Relaxed point defects in ZnBeSe2 (Pmn21)

Each is one defect in a periodic cell, named by the atoms that it adds and removes. Nearby atoms may have rearranged, and its site needn't be the most stable one. Unless it was free, the lattice is the bulk crystal's, which may come from another functional.

One interstitial Se atom (Be24Se49Zn24, charge -2), loosely relaxed in r2SCAN:
97
Lattice="-7.6068 0 6.2836 7.6068 0 6.2836 0 19.9491 0" pbc="T T T"
Zn 0.002 7.323 0.001
Be -0.003 13.704 0.02
Se 1.825 4.292 2.214
Se -1.939 10.32 2.24
Se -1.881 4.154 2.258
Se 1.909 10.394 2.26
Se -0.096 13.699 2.261
Se 0.044 0.609 2.393
Se -2.004 16.937 2.435
Se -0.022 7.333 2.459
Se 1.395 16.713 2.617
Zn 0.04 2.904 3.149
Be -1.894 6.197 3.121
Be 1.862 6.281 3.119
Be -0.01 9.46 3.101
Zn 1.936 12.732 3.127
Zn 2.001 19.248 3.076
Zn -1.882 19.295 3.149
Zn -3.804 2.949 3.173
Zn 3.803 3.359 3.222
Zn -1.985 12.576 3.17
Be -0.319 15.708 3.209
Be -3.805 15.919 3.155
Se 3.805 15.824 5.313
Se -5.714 6.103 5.37
Se -1.894 6.103 5.37
Se 1.888 6.108 5.38
Se 5.718 6.107 5.381
Se -3.803 9.556 5.395
Se -0.001 9.599 5.396
Se 3.803 9.573 5.388
Se -0.099 15.71 5.448
Se -3.805 15.802 5.401
Se -5.701 19.312 5.544
Se -1.907 19.312 5.542
Se 1.908 19.278 5.515
Se 5.698 19.278 5.511
Se -3.804 3.005 5.597
Se 0.007 2.986 5.589
Se -5.684 12.647 5.621
Se -1.923 12.647 5.62
Se 1.918 12.674 5.588
Se 5.689 12.673 5.587
Se 3.803 3.06 5.655
Zn 3.804 0.629 6.241
Be 1.918 10.549 6.232
Be 5.688 10.548 6.232
Be 3.804 13.789 6.234
Zn 0.006 0.597 6.259
Be -5.703 4.048 6.254
Be -1.905 4.048 6.254
Be 1.89 4.05 6.298
Be 5.716 4.049 6.298
Zn -3.804 7.286 6.289
Zn -0.003 7.323 6.284
Zn 3.803 7.295 6.272
Be -5.691 10.532 6.257
Be -1.915 10.533 6.257
Be 0.002 13.704 6.303
Be -3.803 13.779 6.278
Zn 1.866 16.925 6.257
Zn 5.74 16.926 6.26
Zn -3.803 0.624 6.492
Zn -5.704 16.988 6.548
Zn -1.906 16.989 6.546
Se -3.803 18.164 8.202
Se 1.88 4.155 8.541
Se -1.827 4.292 8.498
Se 1.938 10.32 8.524
Se -1.909 10.393 8.543
Se 0.097 13.697 8.543
Se 3.803 13.858 8.51
Se -3.802 13.969 8.507
Se -0.045 0.611 8.676
Se 3.801 0.645 8.675
Se 3.803 7.235 8.732
Se -3.804 7.309 8.745
Se 0.021 7.332 8.743
Se 1.999 16.934 8.717
Se -3.812 1.169 8.837
Se -1.395 16.714 8.903
Be -3.78 16.205 9.287
Zn -0.041 2.905 9.434
Be 1.894 6.197 9.405
Be -1.863 6.282 9.403
Be -3.803 9.443 9.377
Be 3.803 9.361 9.38
Be 0.009 9.459 9.386
Zn -1.934 12.731 9.409
Zn -2.011 19.269 9.356
Zn 1.878 19.292 9.434
Zn 1.986 12.575 9.455
Be 0.316 15.703 9.495
Se 0.001 9.6 11.681
Se 0.097 15.71 11.733
Se -0.008 2.985 11.874
Zn -0.008 0.596 12.544

One interstitial Se atom (Be24Se49Zn24, charge -1, atomic moments summing to 0.7 μB), loosely relaxed in r2SCAN:
97
Lattice="-7.6068 0 6.2836 7.6068 0 6.2836 0 19.9491 0" pbc="T T T"
Zn 0 0.618 0.03
Se 0.787 17.396 2.121
Se -1.923 4.214 2.241
Se 1.856 4.254 2.231
Se -0.01 13.825 2.239
Se -1.897 10.346 2.254
Se 1.919 10.393 2.273
Se -0.085 0.762 2.444
Se -0.004 7.316 2.461
Se -2.145 16.912 2.497
Be -1.904 6.235 3.131
Be 1.883 6.26 3.131
Be 0.009 9.441 3.113
Zn 1.942 12.706 3.144
Be -0.263 15.851 3.138
Zn -3.804 2.971 3.166
Zn -0.024 3.034 3.181
Zn 3.805 3.214 3.193
Zn -1.89 12.616 3.156
Zn -1.938 19.294 3.18
Zn 1.901 19.512 3.18
Se -5.696 6.094 5.38
Se -1.894 6.101 5.382
Se 1.905 6.089 5.39
Se 5.715 6.098 5.386
Se -3.785 9.569 5.398
Se 0.022 9.589 5.405
Se 3.821 9.565 5.393
Se 0.024 15.741 5.352
Se 3.889 15.743 5.376
Se -3.801 15.772 5.425
Se 5.713 19.274 5.542
Se -5.683 19.354 5.527
Se -3.798 3.012 5.592
Se 0.001 2.991 5.614
Se 3.806 3.022 5.618
Se -5.662 12.639 5.614
Se 5.737 12.641 5.6
Se -1.878 12.656 5.608
Se 1.946 12.654 5.588
Se -1.913 19.284 5.597
Se 1.885 19.322 5.573
Be 1.934 10.525 6.246
Be 5.718 10.517 6.246
Zn 1.955 16.956 6.207
Zn -0.02 0.628 6.338
Zn 3.824 0.632 6.266
Be -5.707 4.047 6.267
Be 1.899 4.038 6.297
Be 5.712 4.047 6.283
Be -1.9 4.053 6.273
Zn -7.595 7.298 6.29
Zn -3.796 7.296 6.298
Zn 0.008 7.304 6.286
Zn 3.81 7.291 6.293
Be -5.677 10.519 6.267
Be -1.886 10.525 6.253
Be -7.569 13.707 6.274
Be -3.774 13.738 6.294
Be 0.045 13.707 6.259
Be 3.85 13.72 6.282
Zn -5.703 17.013 6.31
Zn 5.777 16.957 6.346
Zn -3.801 0.662 6.373
Zn -1.849 16.943 6.363
Se 1.884 4.158 8.54
Se -1.856 4.25 8.515
Se 1.931 10.31 8.536
Se -1.886 10.366 8.543
Se 0.089 13.724 8.506
Se 3.816 13.817 8.54
Se -3.763 13.915 8.531
Se -4.133 17.754 8.643
Se -0.11 0.605 8.738
Se 3.775 0.66 8.687
Se 0.016 7.299 8.742
Se 3.802 7.262 8.746
Se -1.412 16.785 8.74
Se 1.975 16.948 8.681
Se -3.809 0.979 8.752
Se -3.801 7.293 8.752
Zn -0.026 2.928 9.449
Be 1.897 6.203 9.414
Be -1.874 6.257 9.414
Be -3.791 9.427 9.385
Be 0.016 9.42 9.398
Be 3.82 9.39 9.391
Zn 1.966 12.56 9.445
Zn -1.888 12.657 9.423
Be 0.29 15.731 9.419
Be -3.341 15.938 9.447
Zn -2.108 19.198 9.394
Zn 1.854 19.32 9.41
Be 3.709 15.86 9.461
Se 0.059 15.7 11.636
Se 0.023 9.58 11.69
Se -0.001 2.988 11.882

One interstitial Zn atom (Be24Se48Zn25, charge +2), relaxed in r2SCAN:
97
Lattice="-7.6068 0 6.2836 7.6068 0 6.2836 0 19.9491 0" pbc="T T T"
Zn -0.008 0.665 0.065
Se -1.895 4.167 2.217
Se 1.876 4.162 2.221
Se -1.899 10.359 2.241
Se 1.899 10.355 2.239
Se 0.008 13.858 2.211
Se -0.003 7.278 2.448
Se 1.956 16.994 2.421
Se -0.038 0.648 2.47
Se -1.911 16.965 2.451
Be -1.902 6.228 3.111
Be 1.894 6.231 3.117
Be -0.001 9.416 3.1
Zn -1.903 12.62 3.124
Zn 1.902 12.609 3.136
Be 3.804 15.838 3.149
Be -0.081 15.851 3.099
Zn -1.947 19.298 3.147
Zn -0.017 3.003 3.183
Zn 3.801 3.163 3.209
Zn 1.835 19.358 3.244
Se 0.067 15.757 5.33
Se -5.716 6.1 5.362
Se -1.895 6.102 5.362
Se 1.899 6.075 5.364
Se 5.705 6.076 5.364
Se -3.803 9.574 5.384
Se 0 9.578 5.387
Se 3.803 9.567 5.384
Se -3.802 15.753 5.353
Se 3.803 15.77 5.373
Se -0.01 2.972 5.607
Se 3.801 2.969 5.603
Se -3.804 3.097 5.561
Se -5.71 12.663 5.582
Se -1.897 12.665 5.583
Se 1.908 12.652 5.587
Se 5.699 12.653 5.588
Se -5.675 19.282 5.608
Se -1.941 19.284 5.611
Se 1.888 19.298 5.613
Se 5.713 19.3 5.616
Zn -3.81 0.862 6.215
Be -5.705 10.507 6.235
Be -1.903 10.508 6.235
Be 1.904 10.502 6.236
Be 5.702 10.502 6.237
Be 0.013 13.686 6.244
Zn -5.777 16.846 6.22
Zn -1.827 16.846 6.219
Zn 3.799 0.65 6.316
Zn 0.002 0.664 6.347
Be 1.892 4.05 6.262
Be -5.734 4.086 6.262
Be -1.874 4.088 6.261
Be 5.711 4.05 6.261
Zn -3.806 7.298 6.277
Zn 0.007 7.303 6.277
Zn 3.802 7.291 6.277
Zn 7.598 7.303 6.277
Be -3.803 13.68 6.266
Be 3.804 13.701 6.257
Zn 1.932 16.975 6.304
Zn 5.676 16.974 6.304
Zn -3.8 18.425 7.383
Se -1.88 4.161 8.504
Se 1.891 4.167 8.502
Se -1.901 10.355 8.523
Se 1.898 10.359 8.525
Se -3.803 13.844 8.511
Se -0.008 13.857 8.494
Se 3.804 13.851 8.505
Se -3.805 0.64 8.714
Se 3.802 0.673 8.727
Se -3.804 7.27 8.734
Se -0.001 7.279 8.732
Se 3.802 7.277 8.735
Se -1.956 16.997 8.704
Se 1.912 16.965 8.735
Se 0.032 0.649 8.751
Zn 3.802 3.028 9.407
Be -1.897 6.229 9.401
Be 1.899 6.229 9.394
Be -3.804 9.413 9.38
Be 0 9.417 9.384
Be 3.803 9.419 9.38
Zn -1.902 12.609 9.42
Zn 1.903 12.62 9.407
Be 0.083 15.85 9.383
Be 3.804 15.875 9.374
Zn 1.941 19.299 9.429
Zn 0.012 3.003 9.467
Zn -1.838 19.362 9.53
Se -0.065 15.756 11.613
Se -0.001 9.578 11.67
Se 0.007 2.974 11.89
Be -0.011 13.686 12.528

One interstitial Zn atom (Be24Se48Zn25, charge +1, atomic moments summing to 0.7 μB), relaxed in r2SCAN:
97
Lattice="-7.6068 0 6.2836 7.6068 0 6.2836 0 19.9491 0" pbc="T T T"
Zn -0.019 0.671 0.021
Se -1.892 4.165 2.221
Se 1.884 4.167 2.22
Se -1.904 10.358 2.242
Se 1.9 10.363 2.244
Se -0.007 13.844 2.233
Se -0.007 0.651 2.425
Se -0.001 7.282 2.449
Se 1.868 16.938 2.484
Se -1.91 16.955 2.458
Be -1.9 6.221 3.11
Be 1.896 6.224 3.113
Be -0.001 9.421 3.098
Zn -1.908 12.623 3.138
Zn 1.9 12.632 3.138
Be -0.064 15.857 3.139
Be 3.802 15.858 3.149
Zn -1.913 19.302 3.11
Zn -0.005 2.98 3.17
Zn 3.802 3.092 3.187
Zn 1.858 19.32 3.21
Se -3.803 15.747 5.342
Se -5.71 6.101 5.362
Se -1.898 6.101 5.362
Se 1.903 6.087 5.364
Se 5.701 6.086 5.364
Se -3.804 9.573 5.384
Se 0.001 9.574 5.387
Se 3.803 9.573 5.385
Se 0.019 15.761 5.373
Se 3.803 15.781 5.383
Se -5.724 19.323 5.542
Se -1.888 19.323 5.542
Se 0.001 2.994 5.596
Se 3.802 2.983 5.599
Se -3.805 3.071 5.566
Se -5.709 12.657 5.598
Se -1.898 12.658 5.597
Se 1.903 12.66 5.593
Se 5.703 12.661 5.593
Se 1.9 19.297 5.595
Se 5.702 19.296 5.594
Zn -3.807 0.79 6.197
Be -5.706 10.51 6.238
Be -1.902 10.511 6.238
Be 1.903 10.514 6.236
Be 5.703 10.514 6.236
Zn 3.801 0.65 6.304
Zn 0.014 0.673 6.307
Be -5.728 4.077 6.26
Be -1.882 4.077 6.26
Be 1.899 4.055 6.261
Be 5.705 4.055 6.261
Zn -3.805 7.299 6.277
Zn 0.004 7.3 6.275
Zn 3.802 7.298 6.275
Be -3.804 13.701 6.257
Be 0.004 13.705 6.266
Be 3.803 13.716 6.257
Zn -5.738 16.912 6.279
Zn -1.868 16.912 6.278
Zn 1.906 16.967 6.312
Zn 5.701 16.967 6.313
Zn -3.802 18.366 7.388
Se -1.885 4.167 8.504
Se 1.891 4.165 8.504
Se -1.902 10.363 8.528
Se 1.903 10.358 8.526
Se -3.804 13.847 8.509
Se 0.007 13.844 8.517
Se 3.803 13.844 8.505
Se -3.805 0.673 8.708
Se 0.003 0.651 8.71
Se 3.802 0.666 8.712
Se -3.805 7.277 8.735
Se -0.002 7.282 8.733
Se 3.802 7.272 8.734
Se 1.91 16.955 8.742
Se -1.87 16.938 8.768
Zn 3.803 3.009 9.413
Be -1.899 6.224 9.397
Be 1.897 6.22 9.394
Be -3.804 9.419 9.379
Be 0 9.421 9.381
Be 3.803 9.413 9.378
Zn -1.9 12.632 9.421
Zn 1.907 12.623 9.421
Be 0.065 15.857 9.423
Be 3.803 15.881 9.379
Zn 1.91 19.302 9.394
Zn 0.004 2.98 9.455
Zn -1.862 19.32 9.493
Se -0.002 9.574 11.671
Se -0.019 15.762 11.657
Se -0.003 2.994 11.88
Be -0.004 13.705 12.55
Zn -0.007 7.3 12.559

One interstitial Be atom (Be25Se48Zn24, charge +2), relaxed in r2SCAN:
97
Lattice="-7.6068 0 6.2836 7.6068 0 6.2836 0 19.9491 0" pbc="T T T"
Zn 0.012 0.711 0.045
Zn -0.002 7.327 0.007
Se -1.903 4.171 2.222
Se 1.903 4.174 2.224
Se -0.006 13.867 2.247
Se -1.902 10.364 2.258
Se 1.899 10.372 2.256
Se 1.911 16.927 2.447
Se 0.055 0.673 2.465
Se -0.001 7.283 2.458
Se -1.904 16.974 2.516
Zn -1.904 19.338 2.987
Be -1.903 6.24 3.119
Be 1.903 6.247 3.125
Be 0.001 9.431 3.111
Be 0.001 15.884 3.143
Be 3.795 15.856 3.146
Zn 1.896 19.218 3.117
Zn -3.807 3.042 3.16
Zn 0 3.042 3.16
Zn 3.818 3.081 3.173
Zn -1.902 12.631 3.154
Zn 1.894 12.638 3.155
Se -5.71 6.103 5.374
Se -1.903 6.104 5.371
Se 1.906 6.104 5.373
Se 5.704 6.099 5.376
Se -3.802 9.591 5.398
Se -0.003 9.589 5.398
Se 3.802 9.594 5.399
Se -3.808 15.785 5.384
Se 0.003 15.782 5.384
Se 3.816 15.774 5.385
Se -5.789 19.264 5.535
Se 1.982 19.264 5.536
Se -3.812 3.036 5.588
Se 0.006 3.037 5.588
Se 3.804 3.003 5.585
Se -5.704 12.675 5.608
Se -1.903 12.677 5.607
Se 1.9 12.675 5.608
Se 5.704 12.672 5.612
Se -1.904 19.337 5.61
Se 5.705 19.305 5.749
Zn -3.986 0.717 6.107
Zn 0.179 0.716 6.106
Zn 3.79 0.711 6.329
Be -5.722 4.09 6.263
Be -1.904 4.093 6.265
Be 1.916 4.091 6.262
Be 5.704 4.077 6.26
Zn -3.807 7.325 6.288
Zn 0.002 7.324 6.288
Zn 3.805 7.327 6.291
Be -5.704 10.526 6.252
Be -1.902 10.528 6.253
Be 1.899 10.526 6.253
Be 5.704 10.526 6.254
Be -3.804 13.711 6.28
Be -0.001 13.709 6.281
Be 3.803 13.71 6.281
Be 7.605 13.708 6.281
Zn -5.72 16.91 6.311
Zn -1.902 16.892 6.32
Zn 1.913 16.909 6.312
Zn 5.704 16.904 6.37
Be -1.905 0.226 7.579
Se -1.903 4.204 8.502
Se 1.896 4.175 8.506
Se -1.904 10.362 8.539
Se 1.903 10.37 8.541
Se -3.8 13.848 8.531
Se -0.005 13.85 8.531
Se 3.807 13.865 8.531
Se -3.724 0.652 8.667
Se -0.084 0.653 8.667
Se 3.745 0.672 8.748
Se -3.806 7.289 8.741
Se 0.001 7.292 8.74
Se 3.802 7.281 8.743
Se 1.891 16.928 8.731
Se -1.904 16.926 8.753
Be 1.897 6.247 9.409
Be -1.902 6.268 9.415
Be -3.808 9.434 9.395
Be 0.001 9.437 9.395
Be 3.802 9.43 9.394
Zn -1.901 12.62 9.445
Zn 1.906 12.637 9.438
Be 0.006 15.858 9.429
Be 3.8 15.882 9.427
Zn 1.904 19.218 9.4
Zn -0.018 3.081 9.457
Zn -1.901 19.105 9.732
Se 0 9.593 11.683
Se -0.015 15.772 11.668
Se -0.002 3.003 11.868

One interstitial Be atom (Be25Se48Zn24, charge +1, atomic moments summing to 0.5 μB), loosely relaxed in r2SCAN:
97
Lattice="-7.6068 0 6.2836 7.6068 0 6.2836 0 19.9491 0" pbc="T T T"
Zn -0.002 0.672 0.031
Se -1.903 4.173 2.215
Se 1.888 4.216 2.211
Se -0.004 13.87 2.248
Se -1.902 10.378 2.258
Se 1.89 10.356 2.253
Se 0.042 0.65 2.458
Se -0.009 7.292 2.454
Se 1.921 16.932 2.46
Se -1.903 17.005 2.515
Zn 0.007 3.018 3.129
Be -1.903 6.231 3.116
Be 1.896 6.26 3.117
Be -0.009 9.428 3.111
Be -0.001 15.901 3.141
Zn 1.943 19.243 3.143
Zn 3.791 3.097 3.165
Zn 1.878 12.618 3.159
Zn -1.903 12.65 3.155
Be 3.788 15.824 3.158
Zn -1.904 19.367 3.161
Se -5.711 6.112 5.365
Se -1.903 6.102 5.366
Se 1.906 6.112 5.365
Se 5.704 6.092 5.37
Se -3.804 9.588 5.397
Se -0.002 9.588 5.399
Se 3.809 9.587 5.397
Se -3.823 15.757 5.379
Se 0.017 15.757 5.38
Se 3.809 15.779 5.403
Se 3.799 3 5.589
Se -3.816 3.052 5.559
Se 0.01 3.051 5.559
Se -5.71 12.662 5.612
Se -1.903 12.667 5.61
Se 1.905 12.662 5.613
Se 5.703 12.676 5.609
Se -5.74 19.289 5.557
Se 1.935 19.289 5.558
Se 5.704 19.302 5.602
Se -1.903 19.247 5.705
Zn -3.921 0.746 6.186
Zn 0.115 0.745 6.186
Be -5.711 10.52 6.25
Be 1.906 10.52 6.25
Zn 3.804 0.673 6.315
Be -5.72 4.088 6.254
Be -1.903 4.074 6.258
Be 1.914 4.088 6.253
Be 5.704 4.06 6.256
Zn -3.804 7.314 6.28
Zn -0.001 7.314 6.28
Zn 3.809 7.315 6.283
Zn 7.6 7.315 6.283
Be -1.903 10.524 6.253
Be 5.703 10.535 6.252
Be -3.814 13.704 6.28
Be 0.008 13.703 6.279
Be 3.803 13.722 6.285
Be 7.605 13.721 6.284
Zn -1.903 16.844 6.329
Zn -5.704 16.947 6.318
Zn 1.9 16.947 6.318
Zn 5.705 16.96 6.354
Be -1.903 0.331 7.641
Se -1.903 4.207 8.499
Se 1.913 4.215 8.495
Se -1.903 10.357 8.54
Se 1.911 10.355 8.536
Se -3.823 13.813 8.534
Se 0.017 13.814 8.533
Se 3.804 13.869 8.533
Se 3.759 0.65 8.741
Se -3.796 0.745 8.675
Se -0.01 0.745 8.675
Se -3.804 7.297 8.734
Se -0.002 7.299 8.734
Se 3.81 7.291 8.738
Se 1.88 16.932 8.743
Se -1.903 16.785 8.752
Zn 3.792 3.018 9.413
Zn 0.009 3.096 9.449
Be -1.902 6.255 9.403
Be 1.904 6.259 9.4
Be -3.808 9.432 9.392
Be 0.002 9.433 9.393
Be 3.811 9.428 9.393
Zn -1.902 12.625 9.439
Zn 1.921 12.618 9.443
Be 0.014 15.824 9.442
Be 3.802 15.901 9.424
Zn 1.859 19.243 9.425
Zn -1.902 19.041 9.54
Se -0.008 9.588 11.682
Se -0.007 15.778 11.687
Se 0.003 2.999 11.873

Se in place of one Zn atom (Be24Se49Zn23, charge +2), relaxed in r2SCAN:
96
Lattice="-7.6068 0 6.2836 7.6068 0 6.2836 0 19.9491 0" pbc="T T T"
Zn -0.001 7.338 0.011
Se -1.926 4.187 2.233
Se 1.925 4.188 2.232
Se 0 13.853 2.239
Se -1.904 10.37 2.256
Se 1.901 10.37 2.256
Se -0.002 0.628 2.437
Se -0.002 7.283 2.46
Se -1.9 16.93 2.477
Se 1.898 16.93 2.476
Zn -0.002 3.105 3.15
Be -1.907 6.253 3.133
Be 1.903 6.254 3.134
Be -0.002 9.432 3.106
Zn -1.968 19.237 3.146
Zn 1.966 19.238 3.145
Zn -3.824 3.025 3.167
Zn 3.821 3.023 3.167
Zn -1.904 12.635 3.151
Zn 1.903 12.635 3.151
Be -0.001 15.862 3.157
Se -5.699 6.125 5.373
Se -1.902 6.099 5.379
Se 1.899 6.098 5.379
Se 5.696 6.126 5.374
Se -3.803 9.596 5.392
Se -0.001 9.588 5.394
Se 3.8 9.596 5.392
Se -3.776 15.771 5.372
Se 0 15.789 5.392
Se 3.775 15.771 5.372
Se -3.808 3.004 5.591
Se -0.002 2.965 5.576
Se 3.804 3.004 5.591
Se -5.701 12.666 5.606
Se -1.897 12.668 5.605
Se 1.895 12.669 5.605
Se 5.7 12.665 5.606
Se -5.574 19.175 5.581
Se 5.573 19.176 5.582
Se -1.888 19.311 5.557
Se 1.887 19.311 5.557
Be -1.899 4.069 6.247
Be 1.895 4.069 6.249
Zn -3.725 0.717 6.335
Zn 0 0.662 6.343
Zn 3.723 0.717 6.336
Be -5.648 4.127 6.287
Be 5.643 4.127 6.288
Zn -3.792 7.339 6.294
Zn -0.001 7.324 6.291
Zn 3.787 7.339 6.294
Be -5.705 10.521 6.253
Be -1.899 10.524 6.252
Be 1.897 10.525 6.252
Be 5.703 10.521 6.253
Be -3.794 13.702 6.273
Be -0.001 13.719 6.272
Be 3.794 13.701 6.273
Zn -1.895 16.961 6.314
Zn 1.894 16.961 6.314
Zn -5.702 16.778 6.362
Zn 5.701 16.778 6.362
Se -1.899 4.176 8.495
Se 1.894 4.176 8.497
Se -1.901 10.371 8.54
Se 1.899 10.372 8.54
Se -3.8 13.854 8.521
Se -0.001 13.859 8.518
Se 3.799 13.854 8.521
Se -3.806 0.665 8.734
Se 3.805 0.667 8.735
Se -3.803 7.286 8.742
Se -0.002 7.281 8.743
Se 3.8 7.286 8.743
Se -1.903 16.96 8.745
Se 1.903 16.96 8.745
Se 0 0.666 8.774
Zn -0.003 3.038 9.432
Be -1.904 6.24 9.401
Be 1.9 6.241 9.4
Be -3.803 9.434 9.389
Be -0.001 9.43 9.389
Be 3.8 9.434 9.389
Zn -1.898 12.636 9.435
Zn 1.897 12.637 9.435
Be -3.792 15.872 9.411
Be 0 15.884 9.392
Be 3.791 15.872 9.411
Zn -1.903 19.287 9.382
Zn 1.903 19.287 9.382
Se 0 15.75 11.642
Se -0.001 9.595 11.675
Se -0.003 3.21 11.864
Se -0.001 0.53 12.517
Be -0.001 13.689 12.556

Se in place of one Be atom (Be23Se49Zn24, charge +2), relaxed in r2SCAN:
96
Lattice="-7.6068 0 6.2836 7.6068 0 6.2836 0 19.9491 0" pbc="T T T"
Zn 0.001 0.624 0.026
Se -2.166 10.515 2.133
Se 2.165 10.513 2.133
Se -1.896 4.14 2.239
Se 1.897 4.138 2.24
Se 0 13.879 2.217
Se 0.001 0.638 2.426
Se 0.002 7.059 2.386
Se -1.898 16.977 2.454
Se 1.898 16.977 2.453
Se 0.001 9.455 3.084
Be 0 15.949 3.128
Zn -3.811 2.928 3.183
Zn -0.001 2.921 3.189
Zn 3.813 2.928 3.183
Be -2.008 6.126 3.167
Be 2.013 6.125 3.167
Zn -1.925 12.805 3.169
Zn 1.924 12.805 3.17
Zn -1.899 19.315 3.173
Zn 1.9 19.316 3.173
Se -5.68 6.051 5.378
Se -1.916 6.058 5.39
Se 1.919 6.058 5.39
Se 5.683 6.052 5.378
Se -3.795 9.562 5.381
Se 3.798 9.562 5.381
Se -3.8 15.806 5.366
Se 0 15.792 5.368
Se 3.802 15.807 5.365
Se -3.803 2.965 5.607
Se 0.002 2.973 5.607
Se 3.806 2.964 5.606
Se -5.702 12.699 5.566
Se -1.903 12.68 5.599
Se 1.905 12.681 5.599
Se 5.702 12.699 5.564
Se -5.707 19.3 5.572
Se -1.899 19.301 5.572
Se 1.9 19.302 5.573
Se 5.708 19.3 5.572
Se 0.001 9.53 5.702
Be -5.677 10.57 6.113
Be 5.676 10.571 6.116
Be -3.808 13.782 6.241
Be 3.809 13.783 6.241
Zn -3.803 0.615 6.309
Zn 0 0.623 6.314
Zn 3.805 0.615 6.309
Be -5.703 3.991 6.273
Be -1.906 3.985 6.282
Be 1.91 3.985 6.282
Be 5.706 3.991 6.272
Zn -3.806 7.275 6.29
Zn 3.809 7.275 6.291
Be -1.971 10.58 6.28
Be 1.973 10.58 6.279
Be 0 13.773 6.261
Zn -5.706 16.987 6.312
Zn -1.897 16.988 6.312
Zn 1.898 16.988 6.312
Zn 5.707 16.987 6.313
Zn 0.001 7.134 6.354
Se -1.907 4.138 8.524
Se 1.91 4.139 8.524
Se -3.786 13.912 8.493
Se 0 13.899 8.5
Se 3.786 13.913 8.493
Se -1.883 10.392 8.554
Se 1.885 10.393 8.553
Se -3.805 0.638 8.71
Se 0 0.645 8.715
Se 3.807 0.637 8.711
Se -3.788 7.264 8.738
Se 3.792 7.264 8.738
Se -1.898 16.979 8.737
Se 1.899 16.981 8.736
Se 0.001 7.247 8.782
Be -1.9 6.158 9.411
Be 1.904 6.159 9.411
Be -3.705 9.373 9.399
Be 0.001 9.401 9.378
Be 3.706 9.374 9.398
Zn -1.894 12.724 9.4
Zn 1.895 12.724 9.4
Be -3.799 15.967 9.411
Be 0.001 15.952 9.413
Be 3.799 15.967 9.411
Zn 0.002 2.944 9.461
Zn -1.899 19.317 9.456
Zn 1.9 19.317 9.456
Se 0 9.584 11.686
Se 0 15.797 11.654
Se 0.002 2.974 11.889
Zn 0.002 7.261 12.412
Be -0.001 13.768 12.522

Se in place of one Be atom (Be23Se49Zn24, charge +1, atomic moments summing to 0.7 μB), loosely relaxed in r2SCAN:
96
Lattice="-7.6068 0 6.2836 7.6068 0 6.2836 0 19.9491 0" pbc="T T T"
Zn -0.001 0.632 0.021
Se 2.22 10.574 2.096
Se -1.911 4.119 2.233
Se 1.931 4.082 2.228
Se -2.122 10.484 2.153
Se -0.019 13.868 2.229
Se -0.007 6.98 2.338
Se -0.002 0.64 2.423
Se -1.904 16.98 2.455
Se 1.891 16.976 2.454
Be -2.002 6.132 3.135
Be 1.962 6.097 3.116
Zn -1.943 12.7 3.142
Be -0.01 15.929 3.122
Zn -3.819 2.924 3.166
Zn 0.002 2.939 3.177
Zn 1.92 12.805 3.173
Zn -1.898 19.313 3.168
Zn 1.894 19.312 3.168
Se 0.389 9.251 3.264
Se -5.69 6.056 5.373
Se -1.916 6.066 5.372
Se 1.896 6.068 5.364
Se 5.677 6.057 5.364
Se -3.795 9.574 5.371
Se 3.769 9.574 5.375
Se -3.811 15.82 5.369
Se -0.005 15.798 5.365
Se 3.794 15.811 5.369
Se -3.8 2.963 5.59
Se 0 2.976 5.6
Se 3.804 2.964 5.592
Se -5.709 12.714 5.565
Se -1.919 12.684 5.597
Se 1.889 12.683 5.609
Se 5.695 12.699 5.584
Se -5.707 19.305 5.571
Se -1.898 19.302 5.57
Se 1.898 19.305 5.57
Se 5.707 19.303 5.57
Se -0.041 9.57 5.77
Be -5.675 10.575 6.112
Be 5.643 10.565 6.197
Be -3.81 13.784 6.242
Zn -3.801 0.623 6.306
Zn -0.001 0.631 6.31
Zn 3.803 0.624 6.307
Be -5.698 3.997 6.263
Be -1.907 4.005 6.268
Be 1.906 4.009 6.263
Be 5.698 4.006 6.266
Zn -3.811 7.292 6.274
Zn 3.792 7.288 6.269
Be -1.993 10.589 6.314
Be 1.94 10.569 6.322
Be -0.018 13.768 6.26
Be 3.8 13.775 6.251
Zn -5.717 16.989 6.312
Zn -1.902 16.986 6.311
Zn 1.89 16.988 6.311
Zn 5.699 16.987 6.312
Zn -0.006 7.17 6.358
Se -1.9 4.145 8.512
Se 1.906 4.144 8.508
Se -3.788 13.931 8.497
Se -0.007 13.895 8.504
Se 3.789 13.922 8.498
Se -1.869 10.403 8.583
Se 1.893 10.396 8.585
Se -3.798 0.613 8.708
Se 3.8 0.625 8.71
Se 0.002 0.654 8.712
Se -3.813 7.274 8.729
Se 3.784 7.268 8.725
Se -1.898 16.987 8.737
Se 1.891 16.982 8.737
Se -0.003 7.25 8.789
Be -1.919 6.178 9.399
Be 1.906 6.171 9.407
Be -3.715 9.414 9.381
Be 0.013 9.415 9.399
Be 3.769 9.412 9.369
Zn -1.907 12.719 9.424
Zn 1.901 12.719 9.4
Be -0.006 15.94 9.409
Be -3.801 15.967 9.411
Be 3.794 15.957 9.409
Zn -3.769 2.907 9.452
Zn 0.005 2.965 9.454
Zn -1.887 19.315 9.453
Zn 1.892 19.314 9.453
Se -0.009 9.598 11.698
Se -0.009 15.803 11.654
Se -0.003 2.978 11.883
Zn -0.009 7.282 12.423
Be -0.009 13.765 12.536
